Relaxed structures from a DFT study of these cases:
- (2,4-dimethylpentadienyl)(ethylcyclopentadienyl)ruthenium adsorbed on a full inhibitor layer of bis(dimethylamino)dimethylsilane (bound by SiMe2(NMe2)2 + H* → SiC4H12N* + C2H7N; 2.1 per nm²) on amorphous SiO2 with 4.1 OH per nm²
- the reaction O-H* + Ru(EtCp)(dmpd) → O-Ru(EtCp)* + Hdmpd (Ru(EtCp)(dmpd) = (2,4-dimethylpentadienyl)(ethylcyclopentadienyl)ruthenium) at a full inhibitor layer of bis(dimethylamino)dimethylsilane (bound by SiMe2(NMe2)2 + H* → SiC4H12N* + C2H7N; 2.1 per nm²) on amorphous SiO2 with 4.1 OH per nm²
- the reaction O-[C4H12NSi]* + Ru(EtCp)(dmpd) → O-Ru(EtCp)* + [C4H12NSi]dmpd (Ru(EtCp)(dmpd) = (2,4-dimethylpentadienyl)(ethylcyclopentadienyl)ruthenium) at a full inhibitor layer of bis(dimethylamino)dimethylsilane (bound by SiMe2(NMe2)2 + H* → SiC4H12N* + C2H7N; 2.1 per nm²) on amorphous SiO2 with 4.1 OH per nm²
- (2,4-dimethylpentadienyl)(ethylcyclopentadienyl)ruthenium adsorbed on a full inhibitor layer of bis(dimethylamino)dimethylsilane (bound by SiMe2(NMe2)2 + H* → SiC4H12N* + C2H7N; 2.1 per nm²), less one molecule per cell, on amorphous SiO2 with 4.1 OH per nm²
- the reaction O-H* + Ru(EtCp)(dmpd) → O-Ru(EtCp)* + Hdmpd (Ru(EtCp)(dmpd) = (2,4-dimethylpentadienyl)(ethylcyclopentadienyl)ruthenium) at a full inhibitor layer of bis(dimethylamino)dimethylsilane (bound by SiMe2(NMe2)2 + H* → SiC4H12N* + C2H7N; 2.1 per nm²), less one molecule per cell, on amorphous SiO2 with 4.1 OH per nm²
- the reaction O-[C4H12NSi]* + Ru(EtCp)(dmpd) → O-Ru(EtCp)* + [C4H12NSi]dmpd (Ru(EtCp)(dmpd) = (2,4-dimethylpentadienyl)(ethylcyclopentadienyl)ruthenium) at a full inhibitor layer of bis(dimethylamino)dimethylsilane (bound by SiMe2(NMe2)2 + H* → SiC4H12N* + C2H7N; 2.1 per nm²), less one molecule per cell, on amorphous SiO2 with 4.1 OH per nm²

They can include metastable forms and reference structures, such as a clean host or a free molecule. Learned potentials proposed many of the starting structures, and made any amorphous part.

A slab (C26H65N3O60RuSi32), relaxed in r2SCAN+rVV10 with the first 34 atoms held:
187
Lattice="12.0481 0 0 -0.1842 12.0409 0 0 0 30" pbc="T T F"
H 6.495 8.504 6
H 1.397 2.37 6.221
H 5.891 4.253 6.189
H 11.44 11.547 6.236
O 0.269 11.591 6.618
O 0.771 2.226 6.933
O 8.161 3.645 7.092
H 10.633 4.226 7.212
Si 6.606 3.958 7.436
Si 6.571 8.685 7.449
Si 0.771 0.764 7.654
O 7.192 10.182 7.744
H 2.94 4.14 7.884
Si 9.444 3.98 8.027
O 5.941 2.668 8.148
O 7.549 7.546 8.092
O 5.076 8.57 8.086
O 2.237 0.405 8.21
O 6.488 5.182 8.481
O 9.145 0.083 8.704
O 11.695 0.874 8.784
O 9.067 5.368 8.81
O 3.884 10.753 8.875
O 9.703 2.679 8.951
Si 7.654 6.183 8.968
Si 7.948 10.878 9.001
Si 3.326 0.06 9.346
Si 10.2 1.178 9.301
Si 4.285 9.267 9.312
O 8.806 9.659 9.647
O 2.968 8.441 9.835
O 6.863 11.426 10.101
O 5.329 9.28 10.562
O 2.308 11.819 10.685
Si 3.006 4.295 9.334
O 3.009 5.891 9.466
O 4.473 1.163 9.661
Si 5.363 2.516 9.665
O 4.375 3.742 9.99
O 1.795 3.604 10.166
O 7.309 6.463 10.517
Si 2.853 7.023 10.576
O 6.538 2.634 10.789
O 10.344 1.096 10.905
Si 9.191 9.474 11.214
O 1.417 6.8 11.294
O 10.678 10.01 11.451
O 11.733 3.253 11.588
O 4.142 7.031 11.576
Si 1.299 3.316 11.686
O 9.01 7.966 11.739
Si 7.095 11.49 11.706
O 9.048 3.161 11.811
Si 4.983 8.395 11.915
O 7.953 0.861 12.03
Si 10.456 2.338 11.955
Si 7.603 2.434 11.999
Si 7.678 7.064 11.963
Si 2.003 0.298 12.131
O 8.158 10.348 12.108
O 1.986 1.932 12.226
O 0.305 11.85 12.323
O 6.412 7.943 12.525
O 1.686 4.582 12.657
Si 11.435 10.605 12.746
O 5.849 11.33 12.725
Si 1.152 6.125 12.75
O 3.995 9.247 12.865
O 8.004 5.911 13.024
O 0.322 9.382 13.236
O 11.674 6.17 13.301
O 2.729 11.607 13.258
O 10.743 1.777 13.438
O 7.049 2.754 13.489
H 4.735 5.822 13.641
O 1.916 7.165 13.759
O 10.352 11.19 13.818
Si 3.358 10.274 13.946
H 5.077 4.166 14.134
Si 1.132 8.499 14.326
H 7.863 10.194 14.301
Si 5.925 11.305 14.381
Si 10.256 0.636 14.469
C 4.702 5.13 14.485
Si 8.492 5.765 14.568
O 8.694 0.934 14.745
Si 7.355 1.851 14.834
O 9.164 4.321 14.811
H 3.648 5.013 14.753
O 6.149 0.78 14.928
Si 11.258 6.546 14.854
O 9.673 6.856 14.863
O 2.29 9.476 14.877
O 7.116 10.345 14.892
O 4.533 10.72 14.941
O 0.002 7.915 15.327
H 8.73 3.783 15.501
O 7.249 6.062 15.546
O 11.745 5.372 15.822
O 11.055 0.698 15.865
Si 5.673 5.787 15.913
H 4.285 7.831 15.921
H 1.616 0.786 16.061
O 7.46 2.768 16.147
H 10.269 9.517 16.072
H 4.2 3.25 16.429
H 6.749 3.459 16.489
H 2.619 11.574 16.466
C 4.99 7.367 16.617
H 8.913 10.5 16.644
C 1.905 0.053 16.815
H 1.627 3.25 16.753
H 5.788 8.092 16.795
C 9.932 10.177 16.872
H 0.003 2.643 17.026
H 2.294 6.223 16.994
N 0.652 11.134 17.027
N 5.766 4.487 17.116
Si 11.054 11.639 17.095
H 4.973 0.454 17.238
C 0.758 3.33 17.411
C 4.575 3.664 17.366
Si 0.161 5.079 17.383
H 1.92 9.531 17.489
H 4.455 7.211 17.557
H 2.182 0.596 17.735
H 7.598 0.722 17.677
H 9.4 6.655 17.739
H 3.77 4.235 17.846
C 1.537 6.264 17.782
H 1.2 7.298 17.844
H 9.871 9.585 17.789
C 1.062 10.065 17.914
C 5.388 11.859 17.867
H 4.843 2.833 18.028
H 9.198 4.078 17.997
H 0.251 9.346 18.044
C 6.788 11.98 18.081
H 7.219 5.566 18.199
H 10.932 7.391 18.22
H 1.065 3.004 18.407
C 6.379 4.896 18.386
N 10.887 5.303 18.458
C 10.225 6.596 18.467
H 3.923 10.344 18.634
C 4.935 10.722 18.611
C 10.816 0.452 18.701
H 9.821 0.906 18.677
H 2.015 6.006 18.731
C 9.974 4.218 18.766
H 10.515 3.28 18.869
H 6.749 4.018 18.918
H 1.357 10.431 18.913
H 11.539 1.229 18.953
H 5.656 5.413 19.032
C 7.201 10.929 18.95
H 6.177 8.026 19.347
C 6.057 10.135 19.279
H 8.209 10.765 19.298
H 9.811 6.811 19.461
H 10.641 11.762 19.515
H 9.463 4.416 19.717
Ru 5.906 0.171 20.008
H 3.221 1.088 20.054
C 6.037 8.855 20.054
H 7.772 2.308 20.272
H 5.039 8.718 20.482
C 4.149 1.289 20.585
C 6.824 2.003 20.713
H 4.342 2.346 20.718
H 8.1 8.846 20.733
H 6.115 2.814 20.81
C 7.093 8.76 21.146
H 2.678 11.046 21.126
H 9.034 0.683 21.424
C 4.474 0.336 21.6
C 6.933 0.991 21.715
H 7.031 7.803 21.668
H 6.964 9.561 21.876
C 3.314 11.295 21.977
C 5.78 0.288 22.18
C 8.285 0.549 22.207
H 3.818 10.387 22.312
H 8.107 11.545 22.519
H 2.659 11.638 22.784
H 5.779 11.513 22.874
H 8.594 1.161 23.06

A slab (C26H65N3O60RuSi32), relaxed in r2SCAN+rVV10 with the first 34 atoms held:
187
Lattice="12.0481 0 0 -0.1842 12.0409 0 0 0 30" pbc="T T F"
H 6.495 8.504 6
H 1.397 2.37 6.221
H 5.891 4.253 6.189
H 11.44 11.547 6.236
O 0.269 11.591 6.618
O 0.771 2.226 6.933
O 8.161 3.645 7.092
H 10.633 4.226 7.212
Si 6.606 3.958 7.436
Si 6.571 8.685 7.449
Si 0.771 0.764 7.654
O 7.192 10.182 7.744
H 2.94 4.14 7.884
Si 9.444 3.98 8.027
O 5.941 2.668 8.148
O 7.549 7.546 8.092
O 5.076 8.57 8.086
O 2.237 0.405 8.21
O 6.488 5.182 8.481
O 9.145 0.083 8.704
O 11.695 0.874 8.784
O 9.067 5.368 8.81
O 3.884 10.753 8.875
O 9.703 2.679 8.951
Si 7.654 6.183 8.968
Si 7.948 10.878 9.001
Si 3.326 0.06 9.346
Si 10.2 1.178 9.301
Si 4.285 9.267 9.312
O 8.806 9.659 9.647
O 2.968 8.441 9.835
O 6.863 11.426 10.101
O 5.329 9.28 10.562
O 2.308 11.819 10.685
Si 3.012 4.299 9.332
O 3.022 5.895 9.465
O 4.471 1.163 9.659
Si 5.364 2.514 9.668
O 4.379 3.743 9.989
O 1.798 3.616 10.164
O 7.307 6.463 10.517
Si 2.854 7.024 10.575
O 6.525 2.622 10.807
O 10.34 1.085 10.901
Si 9.177 9.47 11.218
O 1.409 6.806 11.277
O 11.719 3.26 11.548
O 10.662 10.007 11.459
O 4.132 7.04 11.586
Si 1.283 3.321 11.674
Si 7.087 11.499 11.705
O 9.041 3.161 11.768
O 8.998 7.963 11.756
Si 10.448 2.343 11.93
Si 4.976 8.402 11.922
O 7.96 0.86 12.041
Si 7.606 2.433 12.006
Si 7.667 7.056 11.968
Si 1.996 0.304 12.126
O 8.141 10.345 12.108
O 1.97 1.939 12.218
O 0.297 11.855 12.298
O 6.406 7.94 12.526
O 1.635 4.591 12.657
Si 1.12 6.139 12.729
Si 11.433 10.614 12.738
O 5.832 11.362 12.716
O 3.995 9.262 12.875
O 7.972 5.886 13.021
O 0.331 9.394 13.22
O 11.63 6.228 13.255
O 2.707 11.611 13.266
O 10.754 1.791 13.41
H 5.022 5.584 13.431
O 7.102 2.769 13.511
O 1.89 7.161 13.753
O 10.376 11.202 13.831
Si 3.356 10.288 13.959
H 4.922 4.002 14.196
H 7.848 10.201 14.19
C 4.739 5.067 14.349
Si 1.126 8.504 14.312
Si 5.933 11.328 14.375
Si 10.3 0.658 14.468
O 9.347 4.174 14.524
H 3.664 5.216 14.478
Si 8.548 5.593 14.509
O 8.744 0.94 14.778
Si 11.229 6.574 14.818
O 7.131 10.338 14.82
Si 7.412 1.869 14.861
O 9.625 6.764 14.906
O 2.274 9.484 14.883
O 4.531 10.761 14.939
O 6.217 0.779 14.961
H 10.193 4.148 14.992
O -0.034 7.933 15.302
H 5.944 8.138 15.272
O 7.329 5.512 15.556
O 11.72 5.334 15.724
O 11.166 0.788 15.812
Si 5.674 5.739 15.8
H 1.565 0.235 16.044
C 5.439 7.555 16.046
H 4.374 7.806 16.019
H 7.458 3.711 16.12
O 7.381 2.749 16.204
H 3.854 3.567 16.277
H 10.72 9.763 16.443
H 9.114 10.489 16.622
H 1.393 3.12 16.709
H 2.538 5.947 16.763
H 5.822 7.897 17.012
C 10.112 10.42 17.068
H 2.093 11.036 17.09
C 1.619 12.028 17.079
H 11.789 2.814 17.186
C 4.432 3.642 17.198
N 5.251 4.839 17.198
Si 11.058 0.058 17.303
H 5.038 2.732 17.291
Si 0.26 5.212 17.298
H 6.96 10.023 17.337
H 2.552 0.712 17.431
C 0.622 3.406 17.429
H 1.598 7.318 17.366
H 5.377 10.897 17.367
C 1.783 6.25 17.494
H 9.78 4.204 17.754
H 9.05 5.817 17.815
N 0.616 0.043 17.901
H 9.067 1.37 17.866
C 6.22 10.523 17.943
H 3.722 3.669 18.035
H 9.991 9.939 18.043
H 7.913 8.675 18.15
C 9.766 5.146 18.31
C 9.955 1.055 18.424
H 0.96 3.114 18.425
C 6.026 4.975 18.416
N 11.092 5.732 18.381
H 6.568 5.923 18.424
H 6.754 4.158 18.531
H 2.221 6.103 18.484
H 3.157 9.411 18.472
H 10.448 7.731 18.672
H 6.678 1.393 18.78
H 10.443 1.948 18.819
H 4.368 7.046 18.835
H 5.103 0.62 18.878
C 11.109 6.977 19.123
C 6.575 11.315 19.072
H 0.068 7.389 19.17
C 7.64 8.491 19.181
H 9.602 0.454 19.265
C 6.111 0.613 19.298
H 9.378 4.928 19.313
H 5.372 4.959 19.298
C 0.691 11.804 19.294
C 3.63 9.081 19.385
H 7.811 7.462 19.49
H 1.074 10.785 19.454
C 4.296 7.835 19.566
H 1.623 0.462 19.699
Ru 5.781 9.42 19.754
H 11.83 11.915 19.889
C 7.441 10.804 20.087
H 10.763 6.814 20.152
C 7.887 9.454 20.211
H 6.052 0.874 20.357
C 3.74 9.834 20.589
H 3.343 10.826 20.744
C 4.828 7.831 20.901
H 7.585 11.438 20.959
H 5.376 7.021 21.362
C 8.496 9.032 21.521
C 4.482 9.065 21.539
H 9.589 9.088 21.466
H 8.238 7.996 21.746
H 8.166 9.662 22.35
H 5.783 11.297 22.589
H 4.068 11.48 22.948
C 4.772 9.424 22.962
C 4.966 10.915 23.203
H 5.661 8.874 23.286
H 3.948 9.061 23.59
H 5.195 11.115 24.251

A slab (C26H65N3O60RuSi32), relaxed in r2SCAN+rVV10 with the first 34 atoms held:
187
Lattice="12.0481 0 0 -0.1842 12.0409 0 0 0 30" pbc="T T F"
H 6.495 8.504 6
H 1.397 2.37 6.221
H 5.891 4.253 6.189
H 11.44 11.547 6.236
O 0.269 11.591 6.618
O 0.771 2.226 6.933
O 8.161 3.645 7.092
H 10.633 4.226 7.212
Si 6.606 3.958 7.436
Si 6.571 8.685 7.449
Si 0.771 0.764 7.654
O 7.192 10.182 7.744
H 2.94 4.14 7.884
Si 9.444 3.98 8.027
O 5.941 2.668 8.148
O 7.549 7.546 8.092
O 5.076 8.57 8.086
O 2.237 0.405 8.21
O 6.488 5.182 8.481
O 9.145 0.083 8.704
O 11.695 0.874 8.784
O 9.067 5.368 8.81
O 3.884 10.753 8.875
O 9.703 2.679 8.951
Si 7.654 6.183 8.968
Si 7.948 10.878 9.001
Si 3.326 0.06 9.346
Si 10.2 1.178 9.301
Si 4.285 9.267 9.312
O 8.806 9.659 9.647
O 2.968 8.441 9.835
O 6.863 11.426 10.101
O 5.329 9.28 10.562
O 2.308 11.819 10.685
Si 3.004 4.293 9.334
O 3.007 5.89 9.464
O 4.473 1.162 9.661
Si 5.362 2.516 9.664
O 4.374 3.742 9.991
O 1.793 3.601 10.166
O 7.314 6.459 10.52
Si 2.852 7.022 10.574
O 6.541 2.636 10.784
O 10.346 1.097 10.906
Si 9.191 9.475 11.214
O 1.416 6.799 11.292
O 10.677 10.012 11.452
O 11.735 3.251 11.598
O 4.143 7.03 11.572
Si 1.301 3.314 11.687
O 9.011 7.967 11.741
Si 7.095 11.491 11.705
O 9.05 3.159 11.815
Si 4.983 8.393 11.912
O 7.953 0.861 12.027
Si 10.457 2.334 11.961
Si 7.603 2.435 11.995
Si 7.681 7.064 11.967
Si 2.002 0.296 12.131
O 8.157 10.349 12.108
O 1.987 1.929 12.227
O 0.305 11.847 12.329
O 6.413 7.942 12.524
O 1.694 4.581 12.655
Si 1.157 6.124 12.75
Si 11.433 10.603 12.75
O 5.846 11.334 12.721
O 3.997 9.246 12.863
O 8.007 5.919 13.037
O 0.316 9.376 13.24
O 11.681 6.164 13.308
O 2.73 11.605 13.257
O 10.742 1.769 13.444
O 7.041 2.755 13.482
H 4.841 5.892 13.591
O 1.92 7.167 13.755
O 10.347 11.185 13.821
Si 3.357 10.271 13.943
H 5.093 4.224 14.085
Si 1.133 8.497 14.327
H 7.866 10.207 14.313
C 4.743 5.201 14.428
Si 5.92 11.308 14.377
Si 10.247 0.629 14.473
Si 8.512 5.751 14.574
O 8.682 0.932 14.736
H 3.677 5.126 14.652
Si 7.347 1.852 14.826
O 9.189 4.301 14.781
O 6.14 0.783 14.927
Si 11.275 6.536 14.864
O 9.689 6.841 14.881
O 2.289 9.477 14.874
O 7.106 10.343 14.888
O 4.53 10.72 14.939
O 0.012 7.909 15.335
H 8.771 3.771 15.485
O 7.288 6.022 15.58
O 11.774 5.363 15.825
H 5.231 8.199 15.844
O 11.023 0.683 15.881
Si 5.691 5.798 15.897
H 1.582 0.754 16.133
O 7.454 2.773 16.137
H 10.144 9.51 16.108
H 4.153 3.312 16.216
H 6.738 3.455 16.457
H 2.561 11.502 16.472
C 5.08 7.406 16.583
H 8.829 10.534 16.705
H 1.59 3.22 16.754
H 4.02 7.39 16.843
C 9.844 10.184 16.912
C 1.677 12.023 16.85
H -0.032 2.596 16.984
N 0.59 11.075 17.025
N 5.691 4.477 17.073
Si 11.005 11.619 17.111
H 4.839 0.403 17.165
C 4.506 3.622 17.2
H 2.296 6.083 17.188
C 0.709 3.28 17.399
Si 0.11 5.028 17.402
H 1.835 9.433 17.401
H 5.645 7.701 17.472
H 3.687 4.128 17.727
H 2.156 0.478 17.791
H 7.399 0.896 17.771
H 4.77 2.729 17.774
H 9.014 4.233 17.801
H 9.412 6.732 17.819
H 9.787 9.6 17.835
C 5.262 11.861 17.838
C 1.474 6.188 17.902
H 1.175 7.235 17.892
H 0.159 9.234 17.922
C 0.979 9.95 17.851
C 6.803 0.086 18.164
H 7.082 5.475 18.307
H 1 2.935 18.393
C 6.22 4.812 18.401
N 10.793 5.225 18.424
H 10.272 3.191 18.474
H 10.954 7.321 18.459
H 3.861 10.253 18.491
C 4.841 10.702 18.549
C 9.806 4.17 18.561
C 10.197 6.541 18.568
C 10.794 0.44 18.719
H 9.784 0.858 18.718
H 11.495 1.245 18.948
H 6.539 3.9 18.914
H 1.855 5.947 18.897
H 1.27 10.244 18.873
H 5.461 5.31 19.02
C 7.034 11.126 19.103
C 5.939 10.233 19.336
H 3.32 1.875 19.466
H 9.322 4.226 19.544
H 8.02 11.035 19.537
H 10.665 11.756 19.537
H 9.745 6.652 19.562
H 6.5 8.203 19.558
H 4.007 8.214 19.747
Ru 5.618 0.258 20.002
H 2.119 0.024 20.213
C 4.099 1.794 20.222
C 5.998 8.98 20.152
H 4.52 2.752 20.496
C 4.638 8.466 20.602
H 7.795 1.806 20.955
H 6.644 9.15 21.019
C 6.72 1.749 21.112
H 6.237 2.718 21.117
C 2.577 0.011 21.203
C 3.88 0.763 21.184
H 4.741 7.569 21.215
H 4.117 9.226 21.189
H 2.513 11.014 21.517
H 1.875 0.495 21.89
C 6.293 0.708 21.991
C 4.918 0.328 22.064
H 8.052 11.867 22.202
H 4.506 11.508 22.686
C 7.112 11.924 22.752
H 6.754 10.91 22.938
H 7.514 0.348 23.718

A slab (C12H45N3O60Si32), relaxed in r2SCAN+rVV10 with the first 34 atoms held:
152
Lattice="12.0481 0 0 -0.1842 12.0409 0 0 0 27.5" pbc="T T F"
H 6.495 8.504 6
H 1.397 2.37 6.221
H 5.891 4.253 6.189
H 11.44 11.547 6.235
O 0.269 11.591 6.618
O 0.771 2.226 6.933
O 8.161 3.645 7.092
H 10.633 4.226 7.212
Si 6.606 3.958 7.436
Si 6.571 8.685 7.449
Si 0.771 0.764 7.654
O 7.192 10.182 7.743
H 2.94 4.14 7.884
Si 9.444 3.98 8.027
O 5.941 2.668 8.148
O 7.549 7.546 8.092
O 5.076 8.57 8.086
O 2.237 0.405 8.21
O 6.488 5.182 8.481
O 9.145 0.083 8.704
O 11.695 0.874 8.784
O 9.067 5.368 8.81
O 3.884 10.753 8.875
O 9.703 2.679 8.951
Si 7.654 6.183 8.968
Si 7.948 10.878 9
Si 3.326 0.06 9.347
Si 10.2 1.178 9.301
Si 4.285 9.267 9.312
O 8.806 9.659 9.647
O 2.968 8.441 9.835
O 6.863 11.426 10.101
O 5.329 9.28 10.562
O 2.308 11.819 10.685
Si 3.007 4.293 9.334
O 3.012 5.89 9.465
O 4.473 1.162 9.661
Si 5.364 2.515 9.666
O 4.376 3.741 9.991
O 1.795 3.604 10.166
O 7.308 6.462 10.517
Si 2.853 7.022 10.573
O 6.536 2.627 10.794
O 10.347 1.098 10.904
Si 9.189 9.472 11.214
O 1.416 6.801 11.289
O 10.674 10.012 11.448
O 11.731 3.254 11.59
O 4.141 7.033 11.575
Si 1.297 3.315 11.686
O 9.011 7.963 11.739
Si 7.096 11.489 11.706
O 9.044 3.159 11.816
Si 4.983 8.395 11.915
O 7.968 0.854 12.02
Si 10.455 2.337 11.957
Si 7.604 2.424 12.001
Si 7.679 7.062 11.963
Si 2.003 0.298 12.131
O 8.15 10.339 12.109
O 1.985 1.932 12.227
O 0.305 11.85 12.321
O 6.412 7.939 12.525
O 1.683 4.584 12.656
Si 1.149 6.127 12.745
Si 11.437 10.603 12.741
O 5.851 11.35 12.732
O 4.001 9.251 12.867
O 8.005 5.906 13.022
O 0.328 9.379 13.221
O 11.668 6.178 13.289
O 2.729 11.606 13.258
O 10.744 1.77 13.437
O 7.043 2.72 13.494
H 4.904 5.78 13.465
O 1.912 7.164 13.757
O 10.355 11.181 13.818
Si 3.355 10.272 13.949
H 5.123 4.128 14.025
C 4.773 5.118 14.321
Si 1.129 8.5 14.32
H 7.862 10.189 14.311
Si 5.921 11.302 14.387
Si 10.263 0.628 14.469
H 3.699 5.063 14.514
Si 8.509 5.737 14.558
O 8.698 0.919 14.746
Si 7.362 1.832 14.847
O 9.198 4.292 14.763
Si 11.261 6.548 14.845
O 9.673 6.84 14.868
O 2.283 9.478 14.875
O 7.101 10.32 14.886
O 4.529 10.719 14.945
O 6.161 0.759 14.98
O -0.007 7.923 15.317
H 8.79 3.767 15.477
O 7.275 5.986 15.559
O 11.769 5.375 15.802
Si 5.664 5.762 15.804
H 5.441 8.19 15.791
O 11.06 0.696 15.861
H 1.591 0.785 16.05
O 7.472 2.771 16.146
H 10.215 9.518 16.131
H 4.09 3.319 16.16
H 3.926 7.463 16.327
H 6.74 3.437 16.43
C 5.012 7.391 16.403
H 2.606 11.595 16.484
H 8.889 10.545 16.691
C 1.887 0.072 16.82
H 1.55 3.223 16.759
C 9.903 10.204 16.919
H 11.967 2.646 17.026
N 5.634 4.474 17.015
C 4.453 3.618 17.143
H 2.324 6.106 17.092
N 0.64 11.15 17.051
Si 11.043 11.657 17.112
C 0.682 3.321 17.415
Si 0.125 5.08 17.38
H 5.295 7.597 17.438
H 1.926 9.564 17.522
H 2.155 0.639 17.726
H 4.717 2.708 17.692
H 3.639 4.114 17.685
C 1.518 6.231 17.821
H 9.42 6.796 17.767
H 1.229 7.281 17.798
H 9.047 4.305 17.87
H 9.839 9.638 17.852
C 1.06 10.087 17.944
H 0.256 9.36 18.07
H 7.005 5.518 18.227
C 6.158 4.839 18.334
H 10.991 7.428 18.274
H 0.978 2.989 18.412
N 10.828 5.336 18.416
C 10.242 6.663 18.488
H 9.756 0.914 18.623
H 10.303 3.314 18.623
C 9.839 4.298 18.633
C 10.765 0.496 18.69
H 1.92 6.009 18.812
H 11.453 1.302 18.943
H 6.507 3.945 18.861
H 1.349 10.456 18.942
H 5.393 5.326 18.951
H 9.843 6.857 19.491
H 10.585 11.825 19.521
H 9.357 4.433 19.609

A slab (C12H45N3O60Si32), relaxed in r2SCAN+rVV10 with the first 34 atoms held:
152
Lattice="12.0481 0 0 -0.1842 12.0409 0 0 0 27.5" pbc="T T F"
H 6.495 8.504 6
H 1.397 2.37 6.221
H 5.891 4.253 6.189
H 11.44 11.547 6.235
O 0.269 11.591 6.618
O 0.771 2.226 6.933
O 8.161 3.645 7.092
H 10.633 4.226 7.212
Si 6.606 3.958 7.436
Si 6.571 8.685 7.449
Si 0.771 0.764 7.654
O 7.192 10.182 7.743
H 2.94 4.14 7.884
Si 9.444 3.98 8.027
O 5.941 2.668 8.148
O 7.549 7.546 8.092
O 5.076 8.57 8.086
O 2.237 0.405 8.21
O 6.488 5.182 8.481
O 9.145 0.083 8.704
O 11.695 0.874 8.784
O 9.067 5.368 8.81
O 3.884 10.753 8.875
O 9.703 2.679 8.951
Si 7.654 6.183 8.968
Si 7.948 10.878 9
Si 3.326 0.06 9.347
Si 10.2 1.178 9.301
Si 4.285 9.267 9.312
O 8.806 9.659 9.647
O 2.968 8.441 9.835
O 6.863 11.426 10.101
O 5.329 9.28 10.562
O 2.308 11.819 10.685
Si 3.005 4.294 9.335
O 3.003 5.89 9.472
O 4.472 1.163 9.661
Si 5.363 2.516 9.666
O 4.376 3.744 9.99
O 1.795 3.601 10.166
O 7.308 6.463 10.516
Si 2.848 7.025 10.579
O 6.535 2.63 10.795
O 10.351 1.098 10.903
Si 9.191 9.473 11.213
O 1.413 6.804 11.301
O 10.678 10.013 11.444
O 11.733 3.255 11.592
O 4.138 7.037 11.578
Si 1.299 3.315 11.687
O 9.014 7.965 11.738
Si 7.099 11.489 11.706
O 9.047 3.159 11.813
Si 4.984 8.396 11.916
O 7.972 0.854 12.012
Si 10.458 2.337 11.957
Si 7.607 2.423 11.997
Si 7.682 7.064 11.961
Si 2.006 0.299 12.131
O 8.154 10.341 12.109
O 1.987 1.933 12.228
O 0.31 11.849 12.32
O 6.414 7.939 12.524
O 1.685 4.583 12.658
Si 11.445 10.6 12.736
O 5.857 11.354 12.737
Si 1.148 6.124 12.756
O 4.006 9.254 12.871
O 8.011 5.907 13.017
O 0.336 9.373 13.21
O 11.673 6.165 13.317
O 2.734 11.61 13.259
O 10.748 1.767 13.435
H 4.946 5.769 13.414
O 7.052 2.714 13.494
O 1.916 7.161 13.767
O 10.368 11.175 13.818
H 5.124 4.109 13.966
Si 3.358 10.276 13.95
C 4.786 5.103 14.262
Si 1.132 8.502 14.318
H 7.874 10.201 14.337
H 3.707 5.065 14.431
Si 5.924 11.301 14.392
Si 10.276 0.623 14.468
Si 8.517 5.723 14.55
O 8.705 0.898 14.733
O 9.229 4.286 14.734
Si 7.378 1.821 14.841
Si 11.257 6.555 14.868
O 9.667 6.838 14.88
O 2.284 9.482 14.874
O 7.095 10.311 14.893
O 4.529 10.725 14.95
O 6.17 0.759 14.988
O -0.007 7.934 15.318
H 8.819 3.748 15.437
O 7.276 5.928 15.55
Si 5.658 5.72 15.767
H 5.562 8.154 15.829
O 11.064 0.7 15.863
O 11.757 5.395 15.852
H 4.089 3.265 16.021
O 7.51 2.767 16.135
H 10.21 9.546 16.062
H 1.576 0.857 16.161
H 3.964 7.49 16.176
H 6.764 3.422 16.396
C 5.03 7.361 16.363
H 2.611 11.667 16.531
H 8.891 10.525 16.721
C 1.877 0.103 16.89
H 2.515 5.838 16.858
C 9.919 10.191 16.892
H 1.173 3.083 16.986
C 4.459 3.491 17.021
N 5.595 4.413 16.954
N 0.646 11.148 17.043
Si 11.046 11.651 17.107
Si 0.215 5.299 17.423
H 5.206 7.517 17.43
H 4.778 2.55 17.48
H 11.545 2.947 17.478
H 9.559 4.862 17.534
H 1.725 7.274 17.501
H 1.987 9.605 17.481
H 3.633 3.895 17.618
C 1.829 6.196 17.629
C 0.429 3.479 17.681
H 2.123 0.617 17.834
H 9.904 9.578 17.798
H 0.301 9.259 17.881
C 1.063 10.039 17.879
H 9.042 6.468 18.059
H 6.927 5.434 18.222
C 6.094 4.734 18.292
C 9.685 5.615 18.316
N 11.071 6.022 18.42
H 9.794 0.97 18.599
H 2.298 6.008 18.598
C 10.765 0.475 18.691
H 0.749 3.241 18.698
H 6.453 3.827 18.788
H 5.313 5.182 18.92
H 1.261 10.335 18.923
H 11.497 1.223 18.994
H 9.318 5.183 19.258
H 10.703 7.876 19.347
C 11.306 6.968 19.484
H 0.305 7.267 19.516
H 10.5 11.782 19.498
H 11.044 6.549 20.466
